Relaxed structures from a DFT study of La on Hf's site in a stack of monoclinic HfO2(010) between Mo(110) electrodes with 5.6 more O per nm²

They can include metastable forms and reference structures, such as a clean host or a free molecule. Learned potentials proposed many of the starting structures, and made any amorphous part.

A periodic cell (Hf55LaMo75O124), relaxed in r2SCAN:
255
Lattice="10.59 0 0 -1.6816 10.0883 0 -0.1836 -0.7258 30.254" pbc="T T T"
Mo 4.985 2.486 0.042
Mo 7.867 5.64 0.002
Mo 7.57 0.495 0.094
Mo 7.64 3.089 0.085
Mo -0.199 3.839 0.118
Mo -0.058 6.458 0.057
Mo 8.13 8.348 0.051
Mo 0.206 9.11 0.104
Mo 0.781 0.047 2.145
Mo 6.186 1.388 2.139
Mo 3.759 3.439 2.125
Mo 4.001 6.124 2.113
Mo 4.233 8.79 2.104
Mo 6.997 9.498 2.137
Mo 3.491 0.725 2.161
Mo 8.969 2.095 2.227
Mo 1.032 2.719 2.163
Mo 6.455 4.109 2.232
Mo 9.142 4.781 2.231
Mo 1.305 5.449 2.209
Mo 6.671 6.789 2.2
Mo -1.17 7.424 2.211
Mo 1.534 8.102 2.193
Mo 3.037 9.817 4.348
Mo 7.423 0.414 4.367
Mo 10.123 1.076 4.38
Mo 2.262 1.756 4.366
Mo 4.957 2.427 4.355
Mo 7.674 3.107 4.37
Mo -0.19 3.774 4.413
Mo 2.522 4.464 4.369
Mo 5.199 5.112 4.385
Mo 7.935 5.786 4.416
Mo 0.058 6.452 4.421
Mo 2.784 7.148 4.386
Mo 5.488 7.804 4.369
Mo 8.207 8.482 4.409
Mo 0.316 9.142 4.4
Mo 6.213 1.394 6.492
Mo 1.077 2.783 6.524
Mo 6.414 4.102 6.545
Mo 0.79 0.05 6.627
Mo 3.514 0.761 6.566
Mo 8.932 2.078 6.585
Mo 3.738 3.448 6.627
Mo 9.177 4.79 6.61
Mo 1.283 5.471 6.638
Mo 3.976 6.138 6.636
Mo 6.686 6.787 6.592
Mo 1.543 8.148 6.605
Mo 4.258 8.825 6.594
Mo 6.969 9.454 6.596
Mo -1.185 7.441 6.661
Mo 10.218 1.31 8.645
Mo 3.084 9.851 8.632
Mo 5.028 2.377 8.697
Mo 7.586 2.966 8.663
Mo 7.869 5.65 8.719
Mo 0.287 9.21 8.7
Mo 7.409 0.415 8.795
Mo 2.26 1.738 8.781
Mo -0.192 3.923 8.847
Mo 2.408 4.325 8.811
Mo 5.287 5.121 8.823
Mo 5.475 7.764 8.826
Mo 0.086 6.565 8.932
Mo 2.712 7.229 8.862
Mo 8.024 8.45 8.871
O 9.298 0.116 9.921
O 3.557 5.462 10.041
O -0.875 8.181 10.138
O 9.415 5.437 10.173
O -0.244 2.559 10.516
O 2.397 2.919 10.514
O 4.064 7.915 10.473
O 6.809 7.857 10.521
O 2.17 0.279 10.574
O 7.729 2.959 10.645
O 6.511 5.255 10.578
O 1.386 7.104 10.615
O 4.997 2.782 10.672
O 6.94 0.384 10.835
Hf 8.787 1.445 11.497
Hf 3.666 1.476 11.517
Hf 8.023 6.405 11.557
Hf 2.925 6.451 11.742
Hf 0.335 8.685 11.881
Hf 5.44 8.761 11.929
Hf 0.979 3.438 11.964
Hf 6.329 3.617 11.988
O 2.179 9.681 12.389
O 8.778 -0.263 12.498
O 2.626 4.697 12.618
O 7.98 4.767 12.717
O -1.059 7.283 12.725
O -0.382 2.233 13.036
O 2.305 2.242 13.037
O 6.644 7.194 13.016
O 4.915 2.269 13.109
O 7.56 2.287 13.142
O 4.108 7.385 13.08
O 1.513 7.359 13.166
O 0.096 4.724 13.329
O 1.254 -0.234 13.36
O 5.299 4.784 13.354
O 6.332 -0.325 13.575
Hf 3.69 3.679 14.118
Hf 8.996 3.671 14.137
La 8.149 8.717 14.128
Hf 2.874 8.767 14.16
Hf 0.184 6.42 14.537
Hf 1.038 1.407 14.596
Hf 6.29 1.417 14.604
Hf 5.45 6.44 14.588
O 4.495 0.406 15.211
O 3.703 5.408 15.226
O 8.997 5.427 15.18
O 9.917 0.559 15.303
O 2.416 2.79 15.586
O 7.714 2.799 15.64
O 1.61 7.867 15.643
O 5.044 2.82 15.719
O -0.218 2.938 15.692
O 4.211 7.854 15.699
O -0.954 7.711 15.785
O 6.785 7.716 15.759
O 6.38 5.312 16.025
O 1.094 5.405 16.023
O 1.903 0.352 16.105
O 7.19 0.368 16.123
Hf 2.812 6.479 16.721
Hf 3.635 1.423 16.752
Hf 8.936 1.453 16.768
Hf 8.113 6.415 16.751
Hf 1.057 3.693 17.161
Hf 6.346 3.653 17.176
Hf 0.244 8.69 17.183
Hf 5.522 8.701 17.181
O 3.681 -0.325 17.831
O 8.96 -0.336 17.82
O 2.814 4.724 17.812
O 8.109 4.695 17.83
O -0.359 2.291 18.224
O 4.924 2.272 18.231
O 4.095 7.328 18.218
O 2.277 2.291 18.281
O 7.572 2.285 18.323
O -1.213 7.322 18.254
O 1.453 7.315 18.3
O 6.749 7.309 18.337
O 1.02 -0.336 18.695
O 6.315 -0.34 18.722
O 0.157 4.735 18.663
O 5.453 4.722 18.677
Hf 3.706 3.689 19.319
Hf 9.007 3.679 19.34
Hf 2.877 8.72 19.331
Hf 8.161 8.716 19.326
Hf 1 1.407 19.753
Hf 6.294 1.411 19.772
Hf 0.154 6.464 19.768
Hf 5.448 6.465 19.766
O 4.545 0.363 20.439
O 9.844 0.376 20.421
O 3.695 5.42 20.42
O 8.999 5.42 20.423
O 2.429 2.804 20.803
O 7.724 2.816 20.812
O 1.582 7.864 20.808
O 6.874 7.874 20.823
O -0.219 2.812 20.881
O 5.07 2.81 20.883
O 4.227 7.845 20.911
O -1.064 7.854 20.903
O 1.9 0.379 21.282
O 7.2 0.378 21.284
O 1.063 5.414 21.266
O 6.354 5.425 21.26
Hf 3.645 1.418 21.914
Hf 8.947 1.427 21.915
Hf 2.798 6.473 21.927
Hf 8.093 6.482 21.913
Hf 1.073 3.658 22.34
Hf 6.358 3.682 22.331
Hf 0.23 8.719 22.352
Hf 5.51 8.722 22.36
O 8.94 -0.3 23.04
O 2.81 4.727 23.009
O 8.098 4.739 22.988
O 3.642 -0.302 23.057
O -0.346 2.269 23.395
O 4.928 2.283 23.387
O 7.581 2.294 23.44
O -1.209 7.347 23.409
O 1.438 7.332 23.446
O 4.071 7.343 23.445
O 2.291 2.286 23.493
O 6.727 7.333 23.458
O 6.267 -0.309 23.844
O 0.168 4.723 23.824
O 5.448 4.724 23.842
O 1.033 -0.314 23.876
Hf 3.703 3.679 24.486
Hf 9.005 3.695 24.461
Hf 2.875 8.765 24.538
Hf 8.188 8.753 24.485
Hf 6.275 1.448 24.914
Hf 0.168 6.437 24.91
Hf 5.457 6.45 24.939
Hf 1.032 1.401 24.992
O 3.731 5.361 25.642
O 9.011 5.426 25.58
O 9.96 0.318 25.708
O 4.615 0.362 25.749
O 7.686 2.876 25.902
O 1.605 7.803 25.929
O 6.937 7.87 25.924
O -0.265 2.814 25.998
O 5.083 2.827 26.019
O 2.381 2.88 26.006
O -1.017 7.852 26.1
O 4.258 7.774 26.194
O 7.303 0.341 26.272
O 1.03 5.414 26.449
O 6.402 5.479 26.429
O 2.096 0.365 26.479
Hf 8.886 1.518 27.041
Hf 3.689 1.67 27.15
Hf 2.791 6.369 27.124
Hf 8.164 6.502 27.123
Hf 0.309 8.656 27.424
Hf 5.689 8.761 27.372
Hf 6.423 3.741 27.511
Hf 0.881 3.615 27.579
O 8.092 4.83 28.229
O 7.395 2.185 28.326
O 8.707 -0.092 28.397
O -0.448 2.224 28.499
O 2.172 2.344 28.523
O 4.729 3.062 28.507
O 2.161 4.937 28.537
O 6.809 7.385 28.492
O 1.975 7.801 28.459
O -0.883 7.205 28.662
O 3.947 0.482 28.84
O 4.223 6.071 28.829
O 1.112 -0.274 28.924
O 4.502 8.794 29.032
Mo 9.935 0.385 30.069
Mo 2.141 1 30.198
Mo 2.193 3.666 30.229
Mo 5.024 4.468 30.165
Mo 2.488 6.345 30.161
Mo 5.401 7.073 30.171
Mo 2.678 9.002 30.186

A periodic cell (Hf55LaMo75O124), relaxed in HSE06:
255
Lattice="10.59 0 0 -1.6816 10.0883 0 -0.1836 -0.7258 30.254" pbc="T T T"
Mo 7.863 5.652 0.026
Mo 7.595 0.502 0.11
Mo 4.977 2.497 0.072
Mo 7.644 3.091 0.103
Mo -0.172 3.839 0.146
Mo -0.055 6.481 0.087
Mo 8.117 8.332 0.072
Mo 0.192 9.13 0.136
Mo 6.183 1.391 2.143
Mo 3.762 3.444 2.13
Mo 4.007 6.123 2.122
Mo 4.228 8.795 2.112
Mo 7 9.501 2.138
Mo 0.784 0.05 2.152
Mo 3.49 0.726 2.168
Mo 8.969 2.095 2.237
Mo 1.026 2.719 2.182
Mo 6.464 4.106 2.244
Mo 9.145 4.782 2.232
Mo 1.308 5.457 2.223
Mo 6.667 6.789 2.218
Mo -1.165 7.419 2.215
Mo 1.533 8.102 2.205
Mo 3.035 9.817 4.341
Mo 7.42 0.416 4.373
Mo 10.113 1.079 4.379
Mo 2.26 1.76 4.373
Mo 4.957 2.428 4.355
Mo 7.673 3.114 4.362
Mo -0.191 3.77 4.412
Mo 2.52 4.471 4.369
Mo 5.197 5.109 4.385
Mo 7.938 5.785 4.412
Mo 0.056 6.451 4.417
Mo 2.789 7.157 4.386
Mo 5.491 7.802 4.365
Mo 8.211 8.484 4.413
Mo 0.314 9.142 4.4
Mo 6.214 1.394 6.477
Mo 1.078 2.777 6.512
Mo 6.416 4.102 6.535
Mo 0.787 0.052 6.628
Mo 3.52 0.761 6.563
Mo 8.931 2.083 6.579
Mo 3.743 3.445 6.62
Mo 9.181 4.794 6.602
Mo 1.292 5.464 6.614
Mo 3.981 6.134 6.628
Mo 6.684 6.786 6.574
Mo -1.184 7.441 6.642
Mo 1.544 8.152 6.596
Mo 4.252 8.834 6.591
Mo 6.968 9.452 6.59
Mo 10.19 1.32 8.625
Mo 7.581 2.96 8.649
Mo 3.099 9.85 8.608
Mo 5.035 2.378 8.675
Mo 7.872 5.649 8.692
Mo 0.286 9.214 8.666
Mo 7.423 0.43 8.768
Mo 2.265 1.748 8.753
Mo -0.192 3.922 8.812
Mo 2.419 4.319 8.777
Mo 5.29 5.127 8.802
Mo 2.704 7.227 8.835
Mo 5.489 7.751 8.806
Mo 8.016 8.445 8.848
Mo 0.084 6.584 8.906
O 9.288 0.1 9.883
O 3.556 5.476 9.998
O 9.418 5.445 10.121
O -0.866 8.176 10.083
O 4.057 7.931 10.417
O 2.174 0.276 10.537
O -0.252 2.556 10.481
O 2.388 2.921 10.486
O 6.522 5.257 10.534
O 6.801 7.859 10.492
O 4.991 2.782 10.643
O 7.718 2.96 10.623
O 1.387 7.101 10.577
O 6.951 0.384 10.801
Hf 8.776 1.442 11.461
Hf 3.651 1.482 11.483
Hf 8.015 6.402 11.531
Hf 2.92 6.451 11.708
Hf 0.97 3.441 11.932
Hf 0.332 8.691 11.851
Hf 5.441 8.768 11.897
Hf 6.324 3.616 11.962
O 2.159 9.69 12.375
O 8.768 -0.258 12.482
O 2.617 4.703 12.591
O 7.973 4.769 12.692
O -1.069 7.297 12.691
O -0.388 2.241 13.009
O 2.295 2.253 13.012
O 6.644 7.201 12.991
O 4.105 7.389 13.042
O 4.907 2.277 13.086
O 7.553 2.295 13.12
O 1.508 7.365 13.138
O 1.238 -0.233 13.329
O 0.087 4.725 13.306
O 5.289 4.788 13.327
O 6.316 -0.323 13.543
Hf 3.687 3.683 14.096
Hf 8.995 3.671 14.117
La 8.149 8.718 14.104
Hf 2.874 8.768 14.136
Hf 0.185 6.415 14.521
Hf 1.035 1.404 14.575
Hf 6.287 1.414 14.585
Hf 5.451 6.437 14.568
O 4.509 0.398 15.206
O 3.71 5.406 15.212
O 9.006 5.424 15.167
O 9.929 0.546 15.297
O 2.418 2.781 15.57
O 7.717 2.79 15.625
O 1.614 7.857 15.626
O 5.047 2.811 15.703
O -0.215 2.926 15.674
O 6.791 7.714 15.741
O 4.216 7.843 15.679
O -0.954 7.707 15.766
O 6.388 5.313 16.005
O 1.101 5.401 16.004
O 1.917 0.348 16.081
O 7.204 0.362 16.096
Hf 3.635 1.419 16.739
Hf 8.113 6.413 16.737
Hf 2.813 6.475 16.709
Hf 8.937 1.445 16.755
Hf 1.057 3.692 17.149
Hf 6.348 3.655 17.163
Hf 0.245 8.691 17.17
Hf 5.525 8.701 17.168
O 3.669 -0.324 17.83
O 8.949 -0.334 17.821
O 2.805 4.724 17.809
O 8.1 4.698 17.827
O -0.361 2.296 18.216
O 4.922 2.279 18.223
O -1.213 7.326 18.246
O 4.094 7.334 18.209
O 2.275 2.297 18.273
O 7.57 2.291 18.314
O 1.451 7.322 18.293
O 6.746 7.317 18.329
O 1.01 -0.335 18.68
O 6.305 -0.338 18.705
O 0.149 4.734 18.652
O 5.444 4.723 18.664
Hf 3.707 3.69 19.315
Hf 9.009 3.68 19.335
Hf 2.879 8.721 19.326
Hf 8.163 8.716 19.323
Hf 1 1.402 19.751
Hf 6.294 1.407 19.768
Hf 0.154 6.46 19.765
Hf 5.45 6.46 19.763
O 4.557 0.359 20.444
O 9.855 0.371 20.428
O 3.706 5.415 20.426
O 9.011 5.415 20.429
O 2.432 2.794 20.805
O 7.728 2.805 20.811
O 1.587 7.853 20.811
O 6.879 7.863 20.825
O -0.215 2.802 20.883
O 5.074 2.8 20.885
O -1.059 7.842 20.907
O 4.233 7.835 20.912
O 1.912 0.372 21.277
O 7.211 0.373 21.279
O 1.074 5.409 21.263
O 6.368 5.419 21.255
Hf 3.647 1.413 21.919
Hf 8.949 1.423 21.922
Hf 2.799 6.467 21.932
Hf 8.095 6.476 21.92
Hf 1.074 3.659 22.348
Hf 6.363 3.681 22.336
Hf 0.234 8.718 22.36
Hf 5.513 8.722 22.365
O 2.802 4.726 23.022
O 8.092 4.738 23.006
O 3.638 -0.304 23.07
O 8.936 -0.302 23.052
O -0.348 2.276 23.409
O 4.928 2.286 23.397
O 7.581 2.297 23.449
O -1.208 7.352 23.424
O 2.289 2.289 23.501
O 1.438 7.337 23.46
O 4.071 7.348 23.455
O 6.727 7.338 23.468
O 0.162 4.723 23.834
O 5.441 4.724 23.844
O 1.029 -0.315 23.887
O 6.262 -0.31 23.854
Hf 3.706 3.676 24.497
Hf 9.007 3.694 24.479
Hf 8.19 8.755 24.5
Hf 2.876 8.765 24.552
Hf 6.276 1.443 24.931
Hf 0.169 6.432 24.931
Hf 5.457 6.444 24.95
Hf 1.036 1.394 25.013
O 9.023 5.421 25.608
O 9.968 0.316 25.726
O 3.743 5.355 25.658
O 4.624 0.358 25.771
O 7.689 2.864 25.92
O 6.939 7.867 25.944
O -0.261 2.804 26.03
O 5.084 2.817 26.04
O 2.389 2.861 26.019
O 1.61 7.793 25.953
O -1.01 7.841 26.137
O 4.265 7.762 26.214
O 7.307 0.34 26.295
O 6.413 5.474 26.436
O 2.106 0.352 26.505
O 1.04 5.407 26.471
Hf 8.885 1.512 27.069
Hf 2.797 6.356 27.145
Hf 8.154 6.499 27.144
Hf 3.686 1.669 27.175
Hf 5.686 8.759 27.399
Hf 6.42 3.74 27.539
Hf 0.32 8.646 27.462
Hf 0.875 3.618 27.618
O 8.068 4.842 28.264
O 8.694 -0.093 28.425
O 7.413 2.206 28.354
O -0.443 2.196 28.543
O 2.172 2.35 28.546
O 4.734 3.053 28.537
O 6.804 7.39 28.515
O 2.007 7.789 28.482
O 2.175 4.931 28.56
O -0.877 7.218 28.717
O 3.923 0.49 28.896
O 4.229 6.057 28.879
O 1.13 -0.272 28.957
O 4.515 8.79 29.076
Mo 9.938 0.403 30.075
Mo 2.157 1.01 30.209
Mo 2.173 3.666 30.24
Mo 5.025 4.485 30.189
Mo 2.482 6.355 30.168
Mo 5.412 7.073 30.192
Mo 2.676 9 30.208
